Relaxed structures from a DFT study of interstitial H near the interface of amorphous SiO2 on amorphous InGaZnO4

They can include metastable forms and reference structures, such as a clean host or a free molecule. Learned potentials proposed many of the starting structures, and made any amorphous part.

A periodic cell (Ga20HIn20O150Si35Zn20, charge -1), relaxed in r2SCAN:
246
Lattice="11 0 0 0 11 0 0 0 26.3236" pbc="T T T"
O 4.823 10.254 0.038
O 6.864 4.485 0.051
Si 9.431 10.305 0.076
Zn 8.931 1.954 0.376
O 6.734 1.832 0.458
O 1.624 7.437 0.507
O 7.777 9.837 0.506
O 4.625 3.661 0.603
Zn 0.448 5.822 0.614
O 2.075 2.454 0.714
Ga 6.358 0.073 0.783
O 10.294 0.577 0.763
O 2.152 10.334 0.786
In 5.394 5.742 0.979
O 9.551 6.136 1.024
O 6.626 7.416 1.135
O 10.162 9.119 1.088
In 8.623 7.828 1.714
In 1.124 0.857 1.754
Ga 0.958 8.688 1.892
O 9.152 3.14 1.967
Zn 2.944 3.749 2.008
O 1.055 4.727 2.182
O 6.041 10.807 2.542
O 4.255 5.44 2.681
Ga 10.679 3.621 2.839
O 2.715 8.534 2.845
Zn 4.56 9.484 2.777
O 0.017 7.484 3.075
O 0.668 10.256 3.149
Zn 7.89 2.46 3.208
O 6.062 2.861 3.179
O 3.509 0.048 3.388
O 0.549 2.08 3.371
O 8.162 8.59 3.604
O 3.388 2.885 3.664
Zn 3.643 7.041 3.736
Ga 5.415 4.464 3.821
O 6.916 5.58 3.897
Zn 0.802 5.899 3.882
Zn 7.424 10.328 3.877
In 5.029 1.277 4.044
Ga 2.227 10 4.141
O 8.562 0.909 4.166
O 5.124 8.263 4.284
O 10.303 4.523 4.463
In 10.624 0.665 4.688
Zn 6.823 7.394 4.747
In 9.94 8.173 4.727
O 2.396 6.17 4.934
Ga 2.539 2.249 5.141
In 8.327 4.931 5.342
O 6.213 10.949 5.313
O 1.701 0.619 5.433
O 4.77 4.671 5.535
O 7.213 3.186 5.693
O 2.556 9.071 5.683
O 10.433 9.87 5.724
O 8.548 6.959 5.775
O 4.22 1.892 5.985
Zn 5.072 9.346 5.978
O 0.157 7.028 6.09
In 7.866 1.262 6.337
O 10.053 1.903 6.315
O 1.83 3.575 6.308
Zn 10.834 3.691 6.317
Ga 3.119 4.998 6.285
Ga 1.868 7.555 6.476
Ga 5.607 3.538 6.788
O 6.201 7.97 6.964
O 9.408 4.798 7.271
In 1.994 10.507 7.263
O 2.972 6.417 7.434
Ga 9.973 6.634 7.481
O 8.13 10.566 7.547
Zn 10.004 9.851 7.609
O 4.237 10.153 7.569
Ga 4.488 0.979 7.684
O 6.109 1.841 7.672
O 6.546 4.938 7.75
O 3.968 3.925 7.936
Ga 7.497 8.864 7.887
O 1.556 8.637 8.185
O 2.734 1.253 8.294
Zn 10.334 1.674 8.335
O 9.192 8.137 8.252
O 0.289 0.008 8.44
Zn 5.655 6.632 8.362
O 8.48 2.243 8.489
Ga 2.371 3.04 8.456
Ga 7.944 4.039 8.608
O 0.537 3.25 8.773
O 0.325 6.17 8.775
Ga 6.832 1.457 9.422
In 2.264 6.964 9.384
O 4.34 7.625 9.494
O 6.831 9.066 9.616
O 5.038 0.69 9.731
Ga 10.757 4.685 9.66
In 4.75 9.603 9.731
Zn 4.835 4.116 9.834
O 8.926 4.901 9.944
O 6.615 3.292 9.961
Zn 0.915 9.635 9.952
O 3.125 3.048 10.265
O 6.261 6.098 10.464
O 3.449 5.576 10.592
O 2.826 10.105 10.737
O 10.313 10.313 10.845
O 7.681 0.692 10.883
In 3.138 1.119 10.936
In 8.361 9.619 10.881
O 1.375 7.995 11.091
Ga 7.91 5.844 11.231
O 0.522 4.972 11.326
Ga 4.754 6.731 11.322
O 9.769 2.517 11.428
Zn 2.354 4.272 11.535
O 8.964 7.292 11.662
Ga 10.571 0.888 11.799
In 7.738 2.682 11.8
O 1.268 1.583 11.954
O 4.745 8.493 12.051
In 0.131 6.897 12.341
O 5.722 2.506 12.38
Zn 10.581 3.824 12.618
O 7.612 4.65 12.611
In 2.684 8.931 12.706
O 7.563 9.465 12.808
O 3.603 1.097 13.035
O 4.556 5.709 13.088
O 9.924 0.051 13.39
O 2.178 6.864 13.407
Si 5.098 1.523 13.543
O 2.435 4.165 13.47
Zn 8.508 7.895 13.538
Ga 5.752 9.188 13.522
Zn 7.903 0.219 13.631
O 10.238 5.488 13.648
O 5.924 0.122 13.67
O 10.401 8.386 13.688
O 1.369 10.159 13.758
In 5.942 4.205 13.895
Si 3.104 5.617 13.902
In 1.902 2.01 13.97
O 8.215 2.094 14.009
Si 10.83 9.884 14.126
O 10.861 2.673 14.153
O 6.654 7.744 14.396
O 4.083 9.2 14.518
O 5.067 2.517 14.793
Si 9.463 2.532 14.974
Si 9.761 5.437 15.189
O 8.66 6.632 15.422
O 9.091 4.012 15.542
O 6.355 5.286 15.535
O 3.421 5.63 15.495
Si 7.007 6.715 15.616
O 10.367 10.02 15.69
O 2.126 2.009 15.953
O 0.049 5.664 16.128
Si 4.062 9.675 16.082
O 9.712 1.534 16.221
O 5.389 10.572 16.297
O 2.752 10.507 16.506
O 7.905 10.73 16.503
Si 9.507 10.988 16.649
Si 3.606 5.099 17.017
O 6.654 7.395 17.038
Si 2.487 0.999 17.124
O 4.423 3.731 17.08
O 4.217 8.443 17.106
Si 6.522 0.164 17.259
O 6.332 1.766 17.399
O 2.108 4.918 17.636
Si 0.59 5.474 17.624
Si 4.984 2.51 17.944
Si 5.267 7.486 17.874
O 3.802 1.407 18.004
O 4.461 6.097 17.976
O 1.284 0.937 18.204
O 9.959 10.724 18.171
O 0.569 6.955 18.289
O 10.605 4.498 18.467
O 6.473 10.527 18.752
Si 10.946 0.678 19.036
O 10.085 2.025 19.288
O 5.754 8.056 19.322
O 5.385 3.06 19.426
O 2.617 8.051 19.601
Si 10.368 3.536 19.744
Si 1.164 7.34 19.726
Si 5.877 9.58 19.908
O 4.343 9.93 20.317
O 0.323 -0.001 20.444
O 3.179 4.024 20.441
O 0.18 8.369 20.491
O 0.705 3.47 20.643
O 1.342 5.994 20.593
Si 4.758 3.832 20.682
O 9.14 4.078 20.671
O 5.354 5.333 20.881
Si 3.353 8.778 20.856
Si 1.805 4.537 21.089
Si 0.639 9.692 21.322
O 6.715 9.726 21.273
O 4.084 7.618 21.736
O 2.207 9.533 21.705
O 5.004 2.988 22.04
Si 5.064 6.377 22.085
Si 8.851 3.967 22.262
O 6.496 6.973 22.488
O 7.579 3.021 22.551
O 1.946 4.639 22.689
O 10.879 9.792 22.715
Si 6.818 10.353 22.784
O 6.118 0.81 22.864
O 8.931 8.038 22.913
Si 6.151 2.408 23.021
O 10.214 3.459 22.969
O 8.566 5.419 22.95
O 8.407 10.611 23.009
O 4.399 5.514 23.314
Si 7.893 6.864 23.263
Si 9.484 9.488 23.427
Si 2.946 5.029 23.885
O 6.226 9.38 23.91
Si 10.61 3.473 24.544
O 5.811 2.833 24.551
O 2.372 6.34 24.653
O 0.763 2.352 24.77
O 3 3.681 24.805
O 7.617 6.854 24.869
O 2.916 9.047 25.048
O 9.772 9.504 25.001
O 3.013 0.895 25.145
O 10.929 4.933 25.2
O 9.161 3.178 25.262
Si 2.263 2.351 25.421
H 8.658 0.508 25.606
Si 2.792 7.532 25.675
In 6.184 8.39 25.663
In 8.704 5.212 25.77
Si 3.217 10.432 25.895
Si 5.945 3.139 26.144
O 4.34 7.188 26.126

A periodic cell (Ga20HIn20O150Si35Zn20, charge -1), relaxed in r2SCAN:
246
Lattice="11 0 0 0 11 0 0 0 26.3236" pbc="T T T"
Si 9.268 10.009 0.003
O 7.628 10.113 0.046
O 9.783 0.6 0.086
O 6.716 1.939 0.353
O 4.619 3.787 0.513
O 1.537 7.518 0.489
Zn 8.705 2.278 0.618
Zn 0.469 5.798 0.614
Ga 6.24 0.209 0.713
O 2.18 2.518 0.723
O 2.1 10.499 0.767
In 5.412 5.859 0.956
O 9.572 6.071 0.972
O 6.661 7.555 1.121
O 9.915 9.158 1.197
Zn 3.016 3.913 1.994
In 8.642 7.566 1.975
Ga 1.001 8.698 1.961
In 2 1.019 2.237
O 9.07 3.213 2.202
O 1.088 4.745 2.191
O 6.128 10.785 2.462
O 4.318 5.397 2.684
Zn 4.731 9.339 2.725
O 2.755 8.449 2.828
Ga 10.731 3.607 2.872
O 6.043 2.858 3.138
O 10.965 7.487 3.069
O 0.8 10.241 3.135
O 0.448 1.977 3.258
O 3.598 10.911 3.304
O 3.166 2.54 3.444
Zn 7.894 2.502 3.555
O 8.192 8.551 3.747
Ga 5.611 4.53 3.78
Zn 3.708 6.987 3.759
O 7.075 5.652 3.912
Zn 0.819 5.918 3.934
Zn 7.455 10.3 3.884
In 5.099 1.214 4.013
O 8.618 0.822 4.247
Ga 2.321 9.85 4.158
O 5.177 8.201 4.274
O 10.413 4.517 4.506
In 10.701 0.61 4.674
In 10.007 8.198 4.827
O 2.455 6.14 4.941
Zn 6.873 7.4 4.928
Ga 2.627 2.232 5.197
O 6.198 10.883 5.282
O 1.827 0.573 5.373
O 4.82 4.587 5.448
In 8.449 4.945 5.396
O 7.339 3.137 5.573
O 2.724 9.013 5.71
O 10.701 9.84 5.802
O 4.327 1.907 5.926
O 8.659 6.96 5.92
Zn 5.064 9.31 5.977
O 0.248 6.991 6.106
O 10.171 1.857 6.325
O 1.921 3.57 6.298
Zn 10.92 3.656 6.345
Ga 3.214 4.995 6.288
In 7.978 1.225 6.379
Ga 1.95 7.533 6.515
Ga 5.681 3.496 6.733
O 6.248 7.924 6.939
In 2.033 10.493 7.244
O 9.501 4.755 7.314
O 3.093 6.405 7.446
Ga 10.039 6.626 7.511
O 8.226 10.476 7.468
O 6.192 1.817 7.629
O 4.289 10.145 7.586
Ga 4.561 0.963 7.675
O 6.645 4.897 7.657
Zn 10.093 9.818 7.663
O 4.062 3.913 7.911
Ga 7.565 8.801 7.879
O 2.797 1.27 8.204
O 1.622 8.617 8.175
Zn 5.669 6.585 8.335
O 9.266 8.12 8.337
Zn 10.42 1.66 8.354
O 8.543 2.2 8.474
Ga 2.447 3.045 8.451
O 0.376 10.998 8.482
Ga 8.016 4.015 8.597
O 0.61 3.244 8.767
O 0.404 6.154 8.783
Ga 6.88 1.445 9.428
In 2.322 6.955 9.399
O 4.391 7.617 9.498
O 6.871 9.075 9.585
O 5.085 0.707 9.706
Ga 10.813 4.671 9.656
In 4.798 9.602 9.726
Zn 4.895 4.115 9.834
O 6.676 3.285 9.932
O 8.978 4.885 9.946
Zn 0.98 9.644 9.968
O 3.185 3.039 10.252
O 6.297 6.067 10.431
O 3.502 5.561 10.593
O 2.886 10.113 10.744
O 10.359 10.306 10.849
O 7.726 0.682 10.896
In 8.419 9.578 10.852
In 3.193 1.122 10.954
O 1.419 8.004 11.089
Ga 7.951 5.843 11.21
O 0.57 4.971 11.326
Ga 4.803 6.731 11.307
O 9.809 2.52 11.409
Zn 2.397 4.261 11.526
O 8.996 7.294 11.649
Ga 10.608 0.89 11.782
In 7.776 2.695 11.789
O 1.308 1.59 11.946
O 4.787 8.488 12.046
In 0.163 6.904 12.329
O 5.748 2.514 12.359
Zn 10.614 3.83 12.603
O 7.637 4.661 12.6
In 2.718 8.932 12.705
O 7.591 9.452 12.775
O 3.638 1.11 13.05
O 4.59 5.72 13.089
O 9.961 0.065 13.381
O 2.201 6.866 13.395
Zn 7.939 0.227 13.532
Si 5.141 1.534 13.535
O 2.475 4.165 13.465
Zn 8.533 7.899 13.53
Ga 5.786 9.197 13.507
O 5.963 0.128 13.644
O 10.248 5.496 13.628
O 10.426 8.392 13.679
O 1.397 10.161 13.762
In 5.976 4.219 13.886
Si 3.132 5.625 13.891
In 1.923 2.016 13.961
O 8.24 2.097 13.977
O 10.884 2.688 14.145
Si 10.855 9.89 14.119
O 6.683 7.774 14.415
O 4.103 9.215 14.5
O 5.131 2.523 14.789
Si 9.479 2.537 14.949
Si 9.771 5.439 15.167
O 8.679 6.636 15.42
O 9.097 4.015 15.52
O 6.366 5.306 15.533
O 3.424 5.66 15.488
Si 7.027 6.73 15.621
O 10.375 10.024 15.682
O 2.135 2.017 15.946
O 0.062 5.66 16.103
Si 4.073 9.693 16.06
O 9.72 1.541 16.2
O 5.387 10.611 16.265
O 2.757 10.51 16.502
O 7.909 10.739 16.5
Si 9.51 10.998 16.629
Si 3.605 5.124 17.004
Si 2.495 1.006 17.113
O 4.411 3.749 17.05
O 6.678 7.395 17.055
O 4.247 8.464 17.085
Si 6.523 0.19 17.229
O 6.343 1.793 17.378
O 2.108 4.947 17.634
Si 0.593 5.509 17.603
Si 4.986 2.53 17.907
Si 5.278 7.5 17.865
O 3.815 1.417 17.984
O 4.461 6.117 17.969
O 1.298 0.955 18.203
O 0.575 7.009 18.232
O 9.963 10.753 18.156
O 10.595 4.562 18.471
O 6.445 10.552 18.72
Si 10.942 0.718 19.011
O 10.086 2.072 19.251
O 5.738 8.083 19.32
O 5.372 3.093 19.388
O 2.605 8.126 19.57
Si 10.348 3.581 19.729
Si 1.161 7.395 19.67
Si 5.867 9.612 19.886
O 4.346 9.967 20.34
O 0.294 0.051 20.436
O 3.122 3.998 20.403
O 0.167 8.409 20.45
O 1.351 6.037 20.515
Si 4.705 3.843 20.633
O 0.657 3.522 20.663
O 9.12 4.103 20.673
O 5.255 5.356 20.841
Si 3.33 8.825 20.848
Si 1.78 4.586 21.052
O 6.746 9.788 21.225
Si 0.611 9.731 21.288
O 4.03 7.645 21.726
O 2.173 9.576 21.692
O 4.965 2.997 21.984
Si 5.001 6.394 22.053
Si 8.829 3.956 22.258
O 6.468 6.947 22.392
O 7.548 3.017 22.507
O 1.91 4.751 22.646
O 10.812 9.82 22.672
O 8.893 8.017 22.756
Si 6.742 10.36 22.759
O 6.079 0.832 22.861
Si 6.106 2.432 22.97
O 10.162 3.411 23
O 8.537 5.402 22.981
O 8.325 10.583 23.107
Si 7.845 6.871 23.185
O 4.36 5.552 23.31
Si 9.424 9.434 23.348
O 6.058 9.345 23.781
Si 2.891 5.089 23.87
O 5.759 2.918 24.476
Si 10.554 3.459 24.578
O 2.887 3.715 24.748
O 2.342 6.392 24.673
O 7.594 6.956 24.789
O 0.665 2.303 24.9
O 9.724 9.338 24.936
O 2.815 9.119 25.042
O 2.957 0.952 25.058
O 10.922 4.933 25.155
O 9.12 3.181 25.317
Si 2.231 2.385 25.437
In 8.706 5.322 25.634
In 6.142 8.481 25.612
Si 2.739 7.607 25.681
H 10.52 0.887 25.84
Si 3.144 10.515 25.855
Si 5.923 3.266 26.05
O 4.288 7.303 26.152
O 6.876 4.585 26.28
O 4.751 10.368 26.294

A periodic cell (Ga20HIn20O150Si35Zn20, charge -1), relaxed in r2SCAN:
246
Lattice="11 0 0 0 11 0 0 0 26.3236" pbc="T T T"
O 7.648 9.921 0.137
Si 9.333 9.98 0.102
O 9.807 0.466 0.346
O 6.849 1.83 0.346
O 4.763 3.677 0.519
O 1.541 7.491 0.498
Ga 6.326 0.119 0.724
O 2.181 2.555 0.68
Zn 8.927 2.026 0.794
Zn 0.471 5.832 0.757
O 2.182 10.5 0.777
In 5.419 5.731 0.881
O 9.586 6.03 1.05
O 6.711 7.365 1.05
O 9.991 8.971 1.2
Zn 2.984 3.901 2.022
In 8.604 7.517 2.027
Ga 0.903 8.679 1.967
In 1.944 1.02 2.186
O 9.05 3.275 2.174
O 1.091 4.733 2.254
O 6.094 10.767 2.479
O 4.303 5.372 2.643
Zn 4.658 9.358 2.727
O 2.698 8.444 2.826
Ga 10.703 3.619 2.899
O 6.027 2.86 3.145
O 10.958 7.444 3.132
O 0.756 10.243 3.125
O 0.409 1.975 3.236
O 3.551 10.919 3.314
O 3.134 2.524 3.435
Zn 7.879 2.525 3.536
Zn 3.679 6.975 3.707
Ga 5.597 4.539 3.77
O 8.167 8.555 3.766
O 7.066 5.659 3.921
Zn 7.429 10.306 3.89
In 5.07 1.212 3.997
Zn 0.796 5.904 4.03
Ga 2.275 9.847 4.145
O 8.592 0.838 4.228
O 5.145 8.196 4.254
O 10.384 4.503 4.541
In 10.675 0.609 4.662
In 9.985 8.197 4.85
Zn 6.841 7.404 4.935
O 2.469 6.145 4.952
Ga 2.603 2.227 5.191
O 6.172 10.891 5.286
O 1.788 0.58 5.375
O 4.812 4.587 5.442
In 8.421 4.95 5.426
O 7.325 3.138 5.574
O 2.7 9.024 5.705
O 10.687 9.844 5.806
O 4.306 1.907 5.915
O 8.645 6.964 5.942
Zn 5.034 9.31 5.96
O 0.248 6.981 6.117
O 10.146 1.845 6.327
O 1.908 3.573 6.293
Ga 3.212 4.992 6.295
In 7.957 1.224 6.37
Zn 10.902 3.64 6.374
Ga 1.954 7.535 6.518
Ga 5.671 3.493 6.725
O 6.23 7.927 6.932
In 2.009 10.495 7.237
O 9.488 4.757 7.332
O 3.091 6.404 7.454
Ga 10.035 6.627 7.526
O 8.212 10.471 7.451
O 6.174 1.817 7.624
O 4.275 10.141 7.58
Ga 4.544 0.959 7.656
O 6.636 4.898 7.651
Zn 10.077 9.823 7.666
O 4.05 3.909 7.905
Ga 7.553 8.798 7.873
O 2.783 1.266 8.193
O 1.618 8.617 8.179
Zn 5.657 6.584 8.329
O 9.256 8.124 8.344
Zn 10.395 1.651 8.36
Ga 2.434 3.039 8.444
O 8.523 2.201 8.474
O 0.361 10.995 8.491
Ga 8.002 4.017 8.605
O 0.594 3.241 8.755
O 0.396 6.154 8.796
Ga 6.858 1.45 9.423
In 2.32 6.953 9.403
O 4.389 7.616 9.501
O 6.864 9.082 9.579
O 5.069 0.709 9.703
Ga 10.807 4.665 9.66
In 4.788 9.604 9.715
Zn 4.879 4.112 9.83
O 6.66 3.288 9.934
O 8.974 4.87 9.959
Zn 0.975 9.641 9.972
O 3.17 3.034 10.246
O 6.308 6.078 10.432
O 3.509 5.555 10.594
O 2.882 10.11 10.746
In 8.409 9.594 10.848
O 7.714 0.686 10.882
O 10.358 10.302 10.864
In 3.193 1.12 10.959
O 1.421 8 11.093
Ga 7.954 5.841 11.218
O 0.571 4.963 11.327
Ga 4.811 6.731 11.306
O 9.812 2.508 11.418
Zn 2.398 4.258 11.528
O 9.003 7.289 11.655
Ga 10.617 0.883 11.799
In 7.779 2.686 11.788
O 1.314 1.588 11.959
O 4.793 8.488 12.046
In 0.166 6.899 12.331
O 5.756 2.509 12.367
Zn 10.616 3.824 12.606
O 7.645 4.652 12.602
In 2.727 8.927 12.705
O 7.601 9.462 12.78
O 3.646 1.105 13.056
O 4.603 5.717 13.087
O 9.97 0.061 13.401
O 2.213 6.861 13.396
Si 5.148 1.53 13.542
O 2.489 4.161 13.467
Zn 8.543 7.904 13.526
Ga 5.796 9.196 13.505
Zn 7.95 0.226 13.576
O 10.262 5.491 13.634
O 5.973 0.128 13.659
O 10.435 8.387 13.688
O 1.408 10.154 13.764
In 5.985 4.216 13.888
Si 3.146 5.621 13.889
In 1.937 2.018 13.973
O 8.254 2.103 13.996
O 10.899 2.687 14.15
Si 10.868 9.883 14.128
O 6.694 7.767 14.406
O 4.119 9.21 14.502
O 5.132 2.523 14.794
Si 9.498 2.541 14.962
Si 9.792 5.448 15.175
O 8.692 6.638 15.421
O 9.133 4.02 15.542
O 6.382 5.302 15.535
O 3.447 5.654 15.486
Si 7.041 6.728 15.616
O 10.4 10.019 15.695
O 2.131 2.008 15.963
O 0.084 5.703 16.104
Si 4.09 9.686 16.061
O 9.745 1.541 16.209
O 5.406 10.599 16.276
O 2.775 10.505 16.497
O 7.929 10.744 16.484
Si 9.53 10.997 16.633
Si 3.626 5.122 17.003
O 6.692 7.399 17.047
Si 2.508 0.992 17.121
O 4.423 3.742 17.059
O 4.255 8.454 17.085
Si 6.546 0.184 17.23
O 6.357 1.786 17.385
O 2.128 4.961 17.631
Si 0.618 5.532 17.601
Si 4.999 2.521 17.912
Si 5.295 7.498 17.862
O 3.829 1.408 17.988
O 4.486 6.111 17.968
O 1.323 0.914 18.225
O 9.968 10.749 18.165
O 0.6 7.017 18.266
O 10.616 4.57 18.447
O 6.493 10.542 18.72
Si 10.956 0.705 19.021
O 10.122 2.076 19.235
O 5.757 8.079 19.317
O 5.383 3.083 19.397
O 2.627 8.169 19.573
Si 10.361 3.59 19.699
Si 1.198 7.411 19.697
Si 5.917 9.602 19.888
O 3.12 3.965 20.399
O 4.404 9.986 20.354
O 0.275 0.05 20.459
O 1.424 6.06 20.548
O 0.201 8.407 20.494
Si 4.705 3.841 20.63
O 9.099 4.1 20.605
O 0.645 3.566 20.668
O 5.232 5.364 20.824
Si 3.358 8.866 20.849
Si 1.801 4.588 21.066
O 6.821 9.747 21.215
Si 0.628 9.743 21.323
O 4.047 7.676 21.721
O 2.204 9.626 21.691
O 4.969 3.017 21.997
Si 5.02 6.423 22.026
Si 8.817 3.976 22.188
O 6.501 6.967 22.316
O 7.557 3.021 22.491
O 1.952 4.714 22.666
O 10.847 9.83 22.716
Si 6.789 10.338 22.743
O 6.108 0.807 22.75
O 8.918 8.053 22.761
Si 6.119 2.398 22.934
O 10.142 3.391 22.922
O 8.567 5.428 22.893
Si 7.869 6.889 23.125
O 8.361 10.612 23.145
O 4.399 5.604 23.306
Si 9.459 9.45 23.409
O 6.106 9.34 23.78
Si 2.951 5.093 23.872
O 5.827 2.781 24.474
Si 10.599 3.297 24.468
H 8.897 1.837 24.658
O 0.87 2.347 24.671
O 2.324 6.364 24.677
O 7.581 6.937 24.726
O 3.042 3.742 24.768
O 9.725 9.314 24.986
O 3.086 0.953 25.084
O 9.209 2.618 25.14
O 2.848 9.095 25.062
O 10.668 4.705 25.256
Si 2.342 2.394 25.399
In 6.16 8.439 25.615
In 8.713 5.435 25.669
Si 2.745 7.58 25.691
Si 3.21 10.496 25.864
Si 6.054 3.14 26.04
O 4.294 7.242 26.148
O 7.007 4.465 26.184
O 4.819 10.294 26.295

A periodic cell (Ga20HIn20O150Si35Zn20, charge +1), relaxed in r2SCAN:
246
Lattice="11 0 0 0 11 0 0 0 26.3236" pbc="T T T"
O 6.885 4.572 0.001
O 4.724 10.327 0.018
O 9.735 0.607 0.083
O 7.591 10.09 0.062
O 6.681 1.931 0.385
O 4.613 3.818 0.525
O 1.54 7.496 0.528
Zn 8.675 2.288 0.625
Zn 0.434 5.797 0.623
Ga 6.214 0.195 0.717
O 2.197 2.499 0.744
O 2.076 10.453 0.802
In 5.414 5.844 0.946
O 9.524 6.081 0.955
O 6.643 7.54 1.126
O 9.883 9.181 1.202
In 8.634 7.599 1.928
Zn 3.003 3.907 2
Ga 1.04 8.709 1.963
In 1.979 1.011 2.244
O 9.051 3.188 2.226
O 1.058 4.732 2.199
O 6.107 10.774 2.471
O 4.333 5.406 2.685
O 2.782 8.458 2.849
Zn 4.703 9.357 2.759
Ga 10.71 3.593 2.888
O 6.02 2.84 3.147
O 10.972 7.489 3.054
O 0.795 10.23 3.147
O 0.43 1.964 3.27
O 3.574 10.926 3.321
O 3.143 2.545 3.457
Zn 7.873 2.491 3.573
O 8.181 8.546 3.704
Ga 5.59 4.509 3.793
Zn 3.704 6.982 3.787
O 7.054 5.625 3.916
Zn 0.795 5.911 3.946
Zn 7.435 10.288 3.898
In 5.08 1.208 4.032
Ga 2.304 9.866 4.189
O 8.594 0.81 4.265
O 5.181 8.191 4.282
O 10.379 4.511 4.508
In 10.683 0.607 4.687
In 9.992 8.188 4.797
O 2.442 6.119 4.928
Zn 6.867 7.39 4.924
Ga 2.612 2.221 5.212
O 6.165 10.86 5.276
O 1.811 0.558 5.385
In 8.418 4.936 5.413
O 4.799 4.58 5.452
O 7.326 3.127 5.557
O 2.718 8.999 5.715
O 10.664 9.826 5.775
O 4.315 1.904 5.928
O 8.636 6.956 5.859
Zn 5.053 9.294 6.005
O 0.23 6.982 6.075
O 10.161 1.858 6.327
O 1.899 3.571 6.279
Ga 3.193 4.99 6.296
In 7.982 1.243 6.405
Zn 10.908 3.656 6.374
Ga 1.922 7.531 6.524
Ga 5.651 3.496 6.749
O 6.251 7.924 6.956
O 9.485 4.766 7.291
In 2.038 10.482 7.27
O 3.063 6.404 7.441
O 8.228 10.465 7.428
Ga 10.044 6.615 7.502
O 6.177 1.818 7.622
O 6.643 4.899 7.629
O 4.271 10.141 7.596
Ga 4.545 0.959 7.699
Zn 10.094 9.801 7.654
O 4.038 3.913 7.908
Ga 7.556 8.817 7.902
O 2.772 1.282 8.172
O 1.576 8.609 8.157
O 9.255 8.105 8.287
Zn 10.4 1.653 8.379
Zn 5.685 6.598 8.378
O 8.527 2.214 8.459
Ga 2.426 3.046 8.465
O 0.358 10.992 8.47
Ga 7.986 4.022 8.615
O 0.584 3.255 8.745
O 0.405 6.138 8.756
Ga 6.841 1.468 9.434
In 2.305 6.97 9.404
O 4.369 7.633 9.493
O 6.873 9.1 9.602
O 5.05 0.718 9.694
Ga 10.795 4.678 9.664
In 4.789 9.608 9.78
O 6.649 3.302 9.924
Zn 4.864 4.112 9.869
O 8.961 4.926 9.918
Zn 0.941 9.665 10.003
O 3.152 3.04 10.251
O 6.276 6.086 10.413
O 3.486 5.562 10.579
O 2.856 10.128 10.738
O 10.319 10.352 10.841
O 7.687 0.696 10.87
In 8.382 9.621 10.93
In 3.152 1.133 10.99
O 1.391 8.014 11.078
Ga 7.93 5.853 11.212
O 0.545 4.987 11.324
Ga 4.781 6.734 11.322
O 9.771 2.542 11.402
Zn 2.371 4.274 11.533
O 8.955 7.317 11.654
Ga 10.574 0.919 11.816
In 7.742 2.663 11.832
O 1.274 1.621 11.953
O 4.772 8.513 12.029
O 5.702 2.516 12.34
In 0.143 6.922 12.345
Zn 10.57 3.854 12.608
O 7.605 4.657 12.58
In 2.699 8.943 12.729
O 7.581 9.478 12.845
O 3.599 1.117 13.064
O 4.569 5.734 13.074
O 9.92 0.074 13.392
O 2.187 6.879 13.381
Si 5.107 1.545 13.534
O 2.454 4.18 13.46
Ga 5.756 9.205 13.529
O 5.927 0.141 13.646
O 10.221 5.518 13.631
Zn 8.509 7.891 13.561
Zn 7.906 0.211 13.731
O 10.405 8.408 13.676
O 1.365 10.184 13.739
In 5.956 4.233 13.898
Si 3.114 5.637 13.893
In 1.892 2.043 13.985
O 8.208 2.111 14
O 10.848 2.701 14.134
Si 10.83 9.906 14.125
O 6.624 7.754 14.397
O 4.068 9.219 14.498
O 5.104 2.542 14.779
Si 9.455 2.563 14.966
Si 9.745 5.467 15.177
O 8.643 6.664 15.403
O 9.072 4.042 15.521
O 6.351 5.303 15.544
O 3.412 5.665 15.483
Si 6.987 6.739 15.624
O 10.358 10.043 15.687
O 2.092 2.036 15.963
O 0.029 5.691 16.116
Si 4.036 9.699 16.066
O 9.707 1.562 16.206
O 5.364 10.6 16.258
O 7.882 10.771 16.443
O 2.724 10.528 16.486
Si 9.488 0.018 16.633
Si 3.578 5.125 17.006
O 6.637 7.416 17.047
Si 2.455 1.013 17.124
O 4.383 3.748 17.051
O 4.201 8.468 17.088
Si 6.498 0.191 17.221
O 6.305 1.79 17.375
O 2.079 4.947 17.623
Si 0.568 5.521 17.616
Si 4.952 2.529 17.913
Si 5.24 7.509 17.869
O 3.778 1.418 17.99
O 4.434 6.12 17.967
O 1.252 0.947 18.206
O 9.904 10.773 18.166
O 0.564 7.014 18.254
O 10.568 4.574 18.484
O 6.449 10.539 18.707
Si 10.898 0.727 19.025
O 10.05 2.087 19.27
O 5.706 8.087 19.323
O 5.344 3.09 19.394
O 2.594 8.136 19.586
Si 10.317 3.595 19.744
Si 1.155 7.396 19.691
Si 5.851 9.617 19.882
O 4.334 9.985 20.34
O 0.247 0.051 20.445
O 3.092 3.962 20.434
O 1.361 6.039 20.536
O 0.157 8.403 20.476
Si 4.68 3.839 20.639
O 0.621 3.532 20.684
O 9.1 4.129 20.707
O 5.201 5.364 20.838
Si 3.316 8.847 20.856
Si 1.758 4.579 21.069
O 6.72 9.79 21.233
Si 0.593 9.737 21.296
O 2.159 9.604 21.699
O 4.017 7.673 21.75
O 4.97 3.01 22
Si 4.967 6.402 22.05
Si 8.821 3.951 22.286
O 6.449 6.927 22.391
O 7.553 2.999 22.544
O 1.885 4.739 22.671
O 10.795 9.817 22.687
O 8.875 7.999 22.776
Si 6.714 10.356 22.765
O 6.056 0.829 22.898
Si 6.099 2.43 22.981
O 10.161 3.414 23.028
O 8.513 5.383 23.068
O 8.296 10.566 23.128
Si 7.814 6.867 23.195
O 4.339 5.56 23.323
Si 9.405 9.425 23.346
O 6.023 9.341 23.796
Si 2.884 5.061 23.879
O 5.755 2.925 24.496
Si 10.545 3.451 24.601
O 2.336 6.336 24.738
O 2.887 3.679 24.756
O 7.545 6.961 24.805
O 0.646 2.293 24.947
O 9.695 9.326 24.944
O 2.934 0.916 25.098
O 2.802 9.082 25.07
O 10.901 4.927 25.192
O 9.104 3.183 25.335
Si 2.222 2.362 25.451
In 8.688 5.321 25.59
In 6.123 8.472 25.606
Si 2.734 7.572 25.706
H 10.459 0.903 25.823
Si 3.119 10.476 25.879
Si 5.914 3.266 26.062
O 4.291 7.291 26.182
Si 9.238 10.014 26.317
